Relaxed structures from a DFT study of these cases:
- an O vacancy with added N near the interface of amorphous Al2O3 on amorphous InGaZnO4
- an O vacancy near the interface of amorphous Al2O3 on amorphous InGaZnO4

They can include metastable forms and reference structures, such as a clean host or a free molecule. Learned potentials proposed many of the starting structures, and made any amorphous part.

A periodic cell (Al52Ga20In20NO157Zn20, net moment 1 μB), relaxed in r2SCAN:
270
Lattice="11 0 0 0 11 0 0 0 25.6374" pbc="T T T"
O 0.293 9.938 0.244
Ga 8.296 3.777 0.299
O 7.556 9.524 0.284
In 2.567 3.949 0.481
Zn 6.949 0.299 0.699
Zn 3.558 0.553 0.682
O 5.683 7.19 0.68
In 9.416 9.111 1.047
Ga 5.68 5.299 1.086
O 8.95 5.37 1.065
In 3.567 7.514 1.093
O 1.401 7.739 1.146
O 5.839 3.233 1.176
In 10.952 6.162 1.171
O 3.826 5.384 1.317
O 3.079 2.214 1.64
O 9.075 2.704 1.608
Zn 10.981 2.913 1.635
O 3.352 9.823 1.592
O 0.402 0.993 1.74
Zn 1.475 9.661 1.85
O 0.913 4.491 2.188
O 5.818 0.305 2.359
O 9.646 7.558 2.532
O 8.809 10.616 2.477
Ga 5.8 2.135 2.587
O 6.389 5.557 2.869
Zn 8.442 5.825 2.944
Ga 10.38 0.319 3.099
O 4.292 7.705 3.101
Ga 2.84 2.037 3.437
Zn 8.856 2.89 3.516
O 0.407 9.742 3.503
In 4.278 9.89 3.489
O 1.052 6.731 3.717
O 7.165 2.1 3.83
O 4.591 2.695 3.898
Zn 4.982 4.706 3.989
Ga 1.329 4.885 3.978
Ga 10.732 7.995 3.976
O 2.903 0.367 4.146
In 7.385 10.93 4.137
O 9.343 4.575 4.251
Zn 2.87 7.131 4.291
In 6.031 7.331 4.3
O 1.629 3.017 4.363
O 10.107 1.483 4.496
O 6.034 9.395 4.455
O 3.198 5.199 4.574
O 7.925 6.911 5.011
Zn 1.608 10.202 5.044
O 2.964 8.848 5.139
Ga 5.708 2.429 5.514
O 6.167 4.237 5.539
O 8.767 10.075 5.493
Zn 0.122 2.957 5.668
O 10.65 8.134 5.777
O 6.576 0.895 5.944
O 0.839 4.914 5.902
In 8.273 5.002 5.966
O 5.051 6.831 6.128
In 2.785 4.056 6.389
In 9.768 0.555 6.505
O 4.132 2.336 6.592
In 8.665 8.25 6.607
Zn 0.28 6.542 6.74
O 0.826 10.756 6.734
In 3.876 8.3 6.948
O 9.713 2.639 7.032
Zn 2.73 0.936 7.11
O 1.487 2.532 7.18
O 4.136 10.403 7.32
Zn 5.643 5.396 7.374
O 9.398 6.307 7.393
O 1.738 7.684 7.612
In 6.343 10.829 7.677
O 7.424 4.439 7.797
O 7.024 8.817 7.801
Ga 0.804 9.296 7.895
O 3.989 4.518 8.037
O 8.423 0.419 8.156
In 8.076 2.562 8.52
O 6.064 1.887 8.646
Ga 4.397 2.72 8.558
O 10.104 9.044 8.612
In 0.237 3.054 8.803
Zn 8.53 5.521 9.031
O 3.314 1.175 9.121
O 4.185 8.327 9.056
Ga 3.862 10.222 9.23
O 5.922 6.115 9.263
O 1.94 9.765 9.348
O 10.934 1.114 9.523
O 9.434 3.817 9.65
Zn 2.243 7.599 9.581
In 6.3 8.149 9.661
O 5.684 10.397 9.818
O 1.692 3.896 10.007
In 9.342 10.938 10.012
Zn 1.63 0.522 10.111
Ga 9.982 7.902 10.128
O 8.311 7.072 10.226
Ga 4.686 5.285 10.327
O 4.535 3.418 10.382
O 0.479 6.918 10.371
Zn 6.096 1.279 10.556
O 8.05 1.522 10.587
O 3.196 6.405 10.759
Ga 2.878 3.002 11.193
O 9.758 9.368 11.297
In 1.204 5.322 11.597
O 2.179 1.393 11.695
In 9.193 2.851 11.725
O 3.394 9.36 11.809
O 5.438 5.924 12.005
Zn 7.529 6.278 11.966
Ga 4.229 7.506 11.962
O 5.905 8.48 11.951
O 5.212 1.222 12.237
O 10.967 3.666 12.257
O 8.126 4.537 12.391
Zn 5.015 10.324 12.373
O 2.84 4.231 12.534
O 10.117 1.054 12.741
Ga 0.937 1.26 13.031
Ga 9.807 8.939 13.098
O 8.313 7.748 13.21
Ga 2.301 9.119 13.308
Zn 4.36 4.893 13.421
O 0.558 8.276 13.403
O 3.269 7.357 13.497
O 0.594 5.61 13.637
Ga 5.932 2.034 13.682
O 7.788 2.179 13.751
Ga 6.702 8.435 13.76
O 1.539 10.748 13.899
O 5.879 3.84 14.012
Al 0.074 3.989 14.049
Al 7.759 4.057 14.048
O 6.261 10.19 14.053
O 0.998 2.504 14.335
Al 0.665 6.985 14.638
O 9.502 9.935 14.592
In 9.317 1.069 14.773
O 9.449 3.793 14.832
O 7.482 5.579 15.028
O 3.135 9.239 15.094
O 5.752 7.607 15.213
O 4.141 5.699 15.334
Al 3.663 7.513 15.315
O 5.328 1.448 15.372
O 10.224 7.239 15.603
Al 1.963 10.441 15.638
O 1.992 6.781 15.735
Al 6.196 10.926 15.66
O 3.088 3.403 15.83
Al 5.842 5.688 15.816
Al 8.662 6.49 16.038
Al 1.425 2.519 16.079
O 0.681 4.266 16.084
Al 2.468 5.054 16.078
Al 9.848 8.977 16.059
O 7.838 0.307 16.212
O 2.265 0.996 16.308
Al 4.609 2.758 16.411
O 8.203 8.244 16.353
O 0.488 9.665 16.368
O 10.548 1.869 16.47
Al 9.837 3.573 16.657
O 5.759 4.1 16.769
O 5.547 9.749 16.789
Al 6.529 8.217 16.925
O 8.088 2.802 17.228
O 8.942 5.143 17.183
O 3.979 7.664 17.288
O 6.663 6.39 17.359
Al 7.297 4.318 17.611
O 2.749 10.161 17.705
Al 7.909 1.147 17.766
Al 4.21 9.309 17.849
O 4.309 1.933 17.93
O 2.539 5.215 17.852
Al 2.649 1.05 18.145
O 1.555 2.582 18.059
Al 1.004 9.582 18.08
Al 2.753 6.878 18.333
O 10.329 3.512 18.493
O 6.497 0.527 18.641
Al 10.896 1.788 18.628
Al 1.166 4.308 18.628
O 1.389 7.946 18.56
O 10.201 9.094 18.557
O 6.764 8.502 18.708
O 0.883 0.208 18.824
O 9.332 0.81 18.751
O 0.128 5.747 18.884
Al 7.218 6.786 19.139
Al 9.47 5.043 19.211
O 7.483 4.733 19.322
O 8.955 6.831 19.33
Al 10.708 7.437 19.272
Al 5.13 1.504 19.471
O 4.574 9.339 19.636
Al 9.49 10.301 19.653
Al 6.398 9.969 19.784
O 3.351 0.88 19.892
O 3.477 6.746 19.948
O 1.881 4.254 20.34
O 5.964 6.383 20.339
O 0.458 1.919 20.44
O 6.008 2.789 20.446
O 8.004 10.176 20.512
Al 0.988 0.205 20.711
Al 4.865 7.76 20.749
Al 6.169 4.612 20.765
O 2.071 9.758 20.843
O 5.582 0.342 20.881
O 9.784 4.707 20.945
O 0.127 7.47 21.001
Al 3.768 10.458 20.955
Al 2.971 5.473 21.051
O 10.457 10.378 21.081
Al 1.318 2.995 21.467
O 6.226 8.759 21.476
O 4.394 4.555 21.608
Al 6.609 1.653 21.818
Al 0.098 5.765 21.802
Al 1.677 8.175 21.77
O 3.632 8.275 22.006
Al 7.606 9.619 22.14
O 8.278 2.332 22.247
O 1.86 6.287 22.154
O 7.189 4.832 22.284
Al 8.876 4.188 22.382
O 1.016 0.474 22.531
O 2.714 2.45 22.481
O 0.475 3.971 22.636
O 3.88 10.934 22.767
Al 4.155 3.368 22.904
Al 10.625 10.257 22.869
O 6.996 0.099 23.017
O 9.083 9.085 22.981
O 5.623 2.401 23.125
O 9.873 5.928 23.107
Al 2.484 0.862 23.307
O 0.772 8.86 23.276
O 4.986 6.414 23.553
Al 4.151 7.911 23.635
Al 6.541 5.732 23.682
Al 9.364 7.468 23.746
Al 5.359 10.83 23.754
Al 8.713 1.73 23.874
O 10.011 0.543 24.189
O 9.314 3.554 24.195
N 7.606 7.154 24.22
Al 0.098 3.976 24.322
O 5.362 9.123 24.269
O 4.059 3.482 24.672
O 2.838 8.055 24.771
O 2.155 0.563 24.97
Al 5.714 2.657 25.019
Al 1.064 8.415 25.022
O 6.673 4.602 25.091
O 5.202 0.824 25.233
O 7.51 1.968 25.183
O 1.002 5.174 25.221
O 10.304 7.685 25.242
O 0.582 2.608 25.341
Al 6.55 8.258 25.269
Al 0.45 0.771 25.505

A periodic cell (Al52Ga20In20NO157Zn20, charge +1), relaxed in r2SCAN:
270
Lattice="11 0 0 0 11 0 0 0 25.6374" pbc="T T T"
O 7.665 9.563 0.199
O 0.389 9.997 0.236
Ga 8.33 3.798 0.329
In 2.61 4.015 0.439
O 5.779 7.257 0.613
Zn 3.582 0.588 0.749
Zn 7.209 0.321 0.887
In 9.51 9.107 0.943
O 9.085 5.346 1.08
Ga 5.773 5.388 1.078
In 0.039 6.211 1.13
In 3.663 7.577 1.095
O 5.985 3.325 1.154
O 1.499 7.799 1.178
O 3.915 5.447 1.254
O 3.148 2.305 1.618
O 9.095 2.685 1.602
Zn 10.994 3.019 1.564
O 3.401 9.847 1.603
O 0.443 1.088 1.713
Zn 1.524 9.731 1.889
O 0.987 4.548 2.152
O 5.882 0.372 2.381
O 8.797 10.698 2.356
O 9.691 7.609 2.48
Ga 5.848 2.213 2.575
O 6.452 5.622 2.859
Zn 8.511 5.881 2.934
Ga 10.371 0.393 3.025
O 4.352 7.738 3.102
Ga 2.865 2.108 3.412
Zn 8.899 2.945 3.515
O 0.385 9.813 3.475
In 4.308 9.932 3.514
O 1.063 6.779 3.704
O 7.2 2.173 3.833
O 4.621 2.756 3.872
Zn 5.013 4.775 3.976
Ga 1.351 4.932 3.961
Ga 10.743 8.048 3.956
O 2.904 0.417 4.08
In 7.403 10.999 4.146
O 9.389 4.623 4.247
O 1.639 3.063 4.339
Zn 2.89 7.177 4.257
In 6.077 7.382 4.318
O 10.113 1.514 4.458
O 6.065 9.447 4.465
O 3.22 5.245 4.554
O 7.973 6.955 4.999
Zn 1.612 10.266 5.01
O 2.97 8.902 5.102
Ga 5.716 2.484 5.508
O 6.178 4.293 5.527
O 8.791 10.108 5.453
Zn 0.133 3.003 5.648
O 10.666 8.175 5.759
O 6.578 0.945 5.937
O 0.863 4.952 5.882
In 8.293 5.039 5.956
O 5.07 6.87 6.125
In 2.797 4.095 6.379
In 9.786 0.591 6.474
O 4.135 2.371 6.574
In 8.688 8.293 6.611
Zn 0.287 6.572 6.716
O 0.838 10.787 6.713
In 3.862 8.323 6.926
O 9.72 2.668 7.005
Zn 2.725 0.97 7.102
O 1.491 2.564 7.157
O 4.134 10.428 7.296
Zn 5.649 5.425 7.374
O 9.414 6.334 7.385
O 1.748 7.707 7.584
In 6.336 10.854 7.661
O 7.432 4.459 7.78
O 7.037 8.847 7.8
Ga 0.808 9.317 7.865
O 3.994 4.539 8.04
O 8.425 0.441 8.115
In 8.069 2.575 8.497
O 6.055 1.901 8.641
Ga 4.389 2.735 8.557
O 10.104 9.05 8.575
In 0.234 3.051 8.785
Zn 8.544 5.525 9.017
O 4.174 8.341 9.038
O 3.299 1.188 9.11
Ga 3.854 10.239 9.202
O 5.911 6.123 9.267
O 1.935 9.773 9.329
O 10.925 1.109 9.499
O 9.432 3.815 9.637
Zn 2.236 7.605 9.565
In 6.284 8.159 9.647
O 5.668 10.409 9.809
O 1.688 3.867 10.004
In 9.326 10.933 9.968
Zn 1.614 0.518 10.109
Ga 9.976 7.892 10.086
O 8.304 7.066 10.213
Ga 4.664 5.283 10.314
O 0.469 6.901 10.337
O 4.516 3.415 10.386
Zn 6.084 1.284 10.557
O 8.039 1.514 10.564
O 3.174 6.399 10.749
Ga 2.864 2.971 11.204
O 9.739 9.358 11.252
In 1.178 5.292 11.571
O 2.161 1.355 11.712
In 9.184 2.835 11.701
O 3.35 9.341 11.835
Zn 7.507 6.249 11.941
O 5.863 8.476 11.942
O 5.413 5.914 12.005
Ga 4.193 7.496 11.96
O 5.175 1.213 12.232
O 10.967 3.607 12.249
O 8.103 4.508 12.391
Zn 4.977 10.316 12.364
O 2.807 4.204 12.542
O 10.08 1.034 12.745
Ga 0.906 1.206 13.038
Ga 9.761 8.917 13.042
O 8.268 7.725 13.193
Ga 2.259 9.098 13.326
Zn 4.324 4.892 13.408
O 0.512 8.248 13.376
O 3.241 7.319 13.504
O 0.545 5.566 13.598
Ga 5.869 2.022 13.693
Ga 6.651 8.404 13.746
O 7.721 2.145 13.751
O 1.465 10.697 13.948
O 5.835 3.833 14.034
Al 0.059 3.936 14.044
Al 7.728 4.012 14.041
O 6.212 10.153 14.067
O 0.959 2.435 14.355
O 9.445 9.922 14.533
Al 0.621 6.942 14.587
In 9.27 1.069 14.761
O 9.418 3.707 14.825
O 7.464 5.512 15.057
O 3.062 9.184 15.125
O 5.733 7.553 15.227
Al 3.601 7.459 15.321
O 5.287 1.416 15.386
O 4.084 5.655 15.366
O 10.169 7.197 15.533
O 1.921 6.738 15.721
Al 1.881 10.368 15.696
Al 6.166 10.896 15.666
Al 5.8 5.621 15.803
O 3.042 3.365 15.888
Al 9.785 8.93 15.947
O 0.625 4.226 16.017
Al 8.635 6.45 16.037
Al 1.394 2.469 16.096
Al 2.381 5.011 16.083
O 7.81 0.291 16.224
O 2.217 0.934 16.335
Al 4.569 2.708 16.441
O 8.187 8.207 16.381
O 0.372 9.597 16.438
O 10.528 1.843 16.547
Al 9.843 3.566 16.65
O 5.728 4.046 16.796
O 5.516 9.71 16.8
Al 6.502 8.175 16.931
O 8.969 5.131 17.2
O 8.101 2.786 17.261
O 3.898 7.618 17.283
O 6.654 6.328 17.37
Al 7.29 4.301 17.595
O 2.642 10.059 17.709
Al 7.895 1.121 17.787
Al 4.147 9.271 17.818
O 4.272 1.845 17.949
O 2.334 5.213 17.862
O 1.535 2.54 18.071
Al 2.585 0.983 18.162
Al 0.888 9.506 18.158
Al 2.684 6.847 18.34
O 10.374 3.56 18.519
Al 10.867 1.754 18.61
O 6.508 0.489 18.698
O 1.27 7.837 18.682
O 6.737 8.437 18.725
O 0.848 0.176 18.833
O 9.289 0.806 18.829
Al 1.195 4.204 18.804
O 10.178 9.07 18.807
Al 7.208 6.734 19.133
O 7.466 4.662 19.328
Al 9.424 4.941 19.325
O 8.961 6.726 19.354
Al 5.104 1.457 19.483
Al 10.627 7.433 19.51
O 0.21 5.632 19.596
O 4.498 9.299 19.591
Al 9.409 10.318 19.789
O 3.26 0.829 19.926
O 3.538 6.646 19.878
Al 6.375 9.886 19.856
O 2.175 4.033 20.33
O 0.485 1.923 20.441
O 6.002 6.336 20.38
O 5.95 2.739 20.513
Al 1.004 0.196 20.704
Al 4.834 7.703 20.684
O 7.962 10.019 20.658
Al 6.169 4.563 20.777
O 5.505 0.291 20.874
O 2.035 9.687 20.865
Al 3.754 10.407 20.945
Al 3.033 5.408 21.023
O 9.594 4.539 21.052
O 10.438 10.493 21.15
O 10.864 7.556 21.308
O 6.051 8.79 21.409
Al 1.464 2.885 21.483
Al 0.077 5.573 21.635
Al 6.582 1.452 21.827
O 4.469 4.641 21.773
Al 1.687 8.117 21.764
O 1.803 6.263 21.929
O 3.587 8.131 21.994
O 8.24 2.104 22.249
Al 8.733 3.833 22.339
O 7.179 4.697 22.318
Al 7.513 9.301 22.319
O 2.832 2.386 22.527
O 0.601 3.948 22.535
O 1.072 0.464 22.55
O 3.869 10.815 22.796
Al 4.254 3.317 22.928
Al 10.607 10.362 22.901
O 9.186 9.103 23.041
O 6.951 10.945 23.037
O 5.616 2.199 23.164
O 10.176 5.894 23.227
Al 2.537 0.825 23.336
Al 10.208 7.655 23.295
O 0.761 8.796 23.303
O 5.588 6.976 23.419
Al 6.881 5.787 23.647
N 7.115 7.627 23.603
Al 4.211 8.193 23.608
Al 5.354 10.973 23.831
Al 8.728 1.681 23.928
O 9.302 3.518 24.081
O 10.054 0.566 24.234
Al 0.073 4.209 24.186
O 5.228 9.335 24.487
O 4.214 3.592 24.668
O 2.896 8.01 24.728
O 2.2 0.652 25.003
Al 5.73 2.602 25.086
O 6.862 4.82 25.112
Al 1.166 8.453 25.103
O 7.532 1.975 25.202
O 1.121 5.255 25.168
O 10.431 7.7 25.169
Al 6.546 8.41 25.216
O 5.192 0.894 25.337
O 0.55 2.743 25.264
Al 0.498 0.888 25.506

A periodic cell (Al52Ga20In20NO157Zn20, charge +1), relaxed in r2SCAN:
270
Lattice="11 0 0 0 11 0 0 0 25.6374" pbc="T T T"
O 0.293 9.933 0.243
Ga 8.279 3.777 0.253
O 7.549 9.513 0.293
In 2.565 3.949 0.477
Zn 6.924 0.278 0.707
Zn 3.55 0.555 0.686
O 5.67 7.175 0.673
O 8.908 5.393 1.024
In 9.415 9.111 1.04
Ga 5.666 5.287 1.094
In 3.564 7.514 1.095
O 1.405 7.737 1.145
O 5.821 3.234 1.184
In 10.951 6.167 1.163
O 3.814 5.381 1.326
O 3.058 2.215 1.646
O 9.092 2.811 1.62
Zn 0.011 2.907 1.636
O 3.348 9.825 1.599
O 0.373 0.991 1.732
Zn 1.472 9.655 1.85
O 0.896 4.507 2.193
O 5.809 0.308 2.374
O 9.646 7.548 2.525
O 8.799 10.625 2.47
Ga 5.8 2.139 2.595
O 6.385 5.558 2.873
Zn 8.429 5.836 2.937
Ga 10.372 0.311 3.104
O 4.295 7.705 3.102
Ga 2.839 2.043 3.446
Zn 8.862 2.893 3.535
O 0.401 9.74 3.501
In 4.274 9.897 3.494
O 1.052 6.737 3.725
O 7.172 2.104 3.827
O 4.59 2.701 3.906
Zn 4.976 4.713 3.994
Ga 1.323 4.891 3.983
Ga 10.725 7.993 3.975
In 7.376 10.932 4.135
O 2.899 0.375 4.158
O 9.334 4.596 4.236
Zn 2.869 7.135 4.288
In 6.028 7.337 4.308
O 1.621 3.024 4.361
O 10.106 1.492 4.491
O 6.025 9.399 4.468
O 3.194 5.204 4.584
O 7.923 6.918 5.012
Zn 1.602 10.202 5.043
O 2.963 8.851 5.136
Ga 5.697 2.435 5.523
O 6.162 4.245 5.55
O 8.767 10.082 5.484
Zn 0.134 2.954 5.678
O 10.644 8.139 5.777
O 6.566 0.901 5.941
O 0.835 4.919 5.909
In 8.284 5.012 5.965
O 5.047 6.831 6.135
In 2.782 4.076 6.407
In 9.762 0.563 6.497
O 4.125 2.351 6.603
In 8.661 8.26 6.606
Zn 0.279 6.55 6.742
O 0.822 10.766 6.732
In 3.87 8.302 6.949
O 9.71 2.649 7.028
Zn 2.723 0.94 7.111
O 1.489 2.544 7.192
O 4.128 10.404 7.323
Zn 5.651 5.394 7.366
O 9.396 6.312 7.395
O 1.734 7.693 7.609
In 6.335 10.831 7.671
O 7.426 4.444 7.795
O 7.02 8.82 7.798
Ga 0.799 9.304 7.892
O 8.417 0.424 8.145
O 3.995 4.528 8.06
In 8.072 2.561 8.52
O 6.061 1.887 8.648
Ga 4.393 2.714 8.565
O 10.097 9.051 8.609
In 0.228 3.058 8.807
Zn 8.532 5.521 9.031
O 3.308 1.173 9.124
O 4.176 8.325 9.062
Ga 3.855 10.224 9.234
O 5.919 6.119 9.253
O 1.932 9.767 9.35
O 10.926 1.12 9.526
Zn 2.236 7.612 9.581
O 9.423 3.815 9.656
In 6.298 8.155 9.659
O 5.681 10.393 9.814
O 1.677 3.898 10.024
In 9.338 10.928 9.993
Zn 1.62 0.524 10.112
Ga 9.975 7.906 10.124
O 8.306 7.072 10.223
Ga 4.662 5.281 10.288
O 4.524 3.415 10.387
O 0.474 6.922 10.36
Zn 6.096 1.268 10.554
O 8.049 1.51 10.585
O 3.183 6.402 10.754
Ga 2.872 3 11.194
O 9.756 9.369 11.293
In 1.198 5.342 11.595
O 2.171 1.395 11.697
In 9.183 2.829 11.734
O 3.397 9.357 11.805
O 5.907 8.464 11.948
O 5.43 5.906 11.983
Zn 7.527 6.283 11.962
Ga 4.228 7.504 11.952
O 5.211 1.216 12.233
O 10.937 3.699 12.266
O 8.134 4.543 12.392
Zn 5.015 10.318 12.379
O 2.84 4.239 12.537
O 10.126 1.062 12.75
Ga 0.946 1.243 13.046
Ga 9.809 8.935 13.093
O 8.315 7.743 13.207
Ga 2.306 9.116 13.308
Zn 4.37 4.899 13.412
O 0.563 8.275 13.397
O 3.278 7.349 13.492
O 0.607 5.616 13.634
Ga 5.938 2.031 13.672
O 7.796 2.183 13.74
Ga 6.707 8.434 13.763
O 1.547 10.74 13.909
O 5.888 3.841 13.99
O 6.262 10.188 14.05
Al 0.08 4.002 14.071
Al 7.766 4.06 14.053
O 1.017 2.518 14.319
Al 0.672 6.991 14.638
O 9.504 9.932 14.586
In 9.315 1.062 14.775
O 9.448 3.8 14.835
O 7.483 5.58 15.03
O 3.146 9.234 15.088
O 5.757 7.608 15.216
O 4.149 5.696 15.327
Al 3.673 7.511 15.313
O 5.335 1.453 15.363
O 10.229 7.236 15.599
O 2.001 6.782 15.733
Al 1.976 10.431 15.65
Al 6.195 10.927 15.657
O 3.093 3.404 15.827
Al 5.846 5.697 15.824
Al 8.667 6.488 16.037
Al 1.432 2.52 16.072
O 0.685 4.268 16.065
Al 2.475 5.054 16.074
Al 9.852 8.974 16.052
O 7.837 0.308 16.209
O 2.27 0.997 16.304
Al 4.614 2.758 16.408
O 8.21 8.242 16.354
O 0.491 9.66 16.368
O 10.554 1.871 16.455
Al 9.834 3.569 16.658
O 5.766 4.099 16.761
O 5.552 9.75 16.791
Al 6.538 8.221 16.93
O 8.093 2.801 17.228
O 8.946 5.143 17.187
O 3.986 7.661 17.288
O 6.667 6.392 17.364
Al 7.3 4.316 17.612
O 2.751 10.156 17.691
Al 7.913 1.144 17.767
O 2.539 5.213 17.849
Al 4.215 9.307 17.849
O 4.315 1.931 17.924
Al 2.653 1.049 18.141
O 1.558 2.581 18.054
Al 1.005 9.579 18.081
Al 2.76 6.876 18.331
O 10.334 3.509 18.489
O 6.503 0.527 18.647
Al 10.901 1.784 18.63
Al 1.175 4.302 18.632
O 1.394 7.941 18.56
O 10.207 9.09 18.564
O 9.338 0.804 18.747
O 6.775 8.503 18.713
O 0.892 0.207 18.822
O 0.133 5.742 18.891
Al 7.223 6.787 19.142
Al 9.471 5.037 19.21
O 7.487 4.731 19.323
O 8.962 6.827 19.339
Al 10.714 7.435 19.267
Al 5.132 1.504 19.468
O 4.579 9.338 19.636
Al 9.489 10.296 19.656
Al 6.405 9.97 19.788
O 3.359 0.878 19.886
O 3.483 6.742 19.948
O 1.887 4.25 20.343
O 5.97 6.385 20.343
O 0.46 1.916 20.439
O 6.002 2.792 20.447
O 8.007 10.172 20.524
Al 0.99 0.201 20.71
Al 4.867 7.759 20.75
Al 6.172 4.613 20.768
O 2.078 9.759 20.841
O 5.589 0.341 20.887
O 9.789 4.697 20.944
Al 2.978 5.469 21.049
O 0.143 7.457 20.998
Al 3.774 10.46 20.955
O 10.463 10.366 21.08
Al 1.322 2.988 21.468
O 6.222 8.764 21.483
O 4.399 4.56 21.625
Al 6.607 1.653 21.812
Al 0.103 5.751 21.81
Al 1.691 8.182 21.773
O 3.633 8.275 22.005
O 8.275 2.325 22.241
O 1.864 6.287 22.151
Al 7.611 9.609 22.153
O 7.194 4.826 22.283
Al 8.873 4.171 22.376
O 1.015 0.474 22.53
O 2.717 2.44 22.477
O 0.482 3.973 22.635
O 3.886 10.929 22.77
Al 4.157 3.355 22.903
Al 10.629 10.251 22.869
O 7.015 0.103 23.032
O 9.092 9.074 22.986
O 5.622 2.385 23.129
O 9.865 5.926 23.097
Al 2.485 0.853 23.307
O 0.786 8.863 23.272
O 5.021 6.444 23.533
Al 4.16 7.934 23.635
Al 6.565 5.727 23.69
Al 9.344 7.453 23.76
Al 5.366 10.84 23.76
Al 8.687 1.693 23.864
O 10.006 0.532 24.186
O 9.31 3.545 24.184
Al 0.095 3.96 24.319
N 7.614 7.122 24.263
O 5.369 9.133 24.279
O 4.053 3.482 24.669
O 2.843 8.049 24.769
O 2.153 0.554 24.97
Al 5.71 2.663 25.024
Al 1.068 8.414 25.018
O 6.643 4.565 25.075
O 5.202 0.828 25.244
O 7.516 1.964 25.2
O 0.99 5.163 25.221
O 10.316 7.679 25.239
O 0.58 2.597 25.337
Al 6.557 8.24 25.265
Al 0.445 0.762 25.498
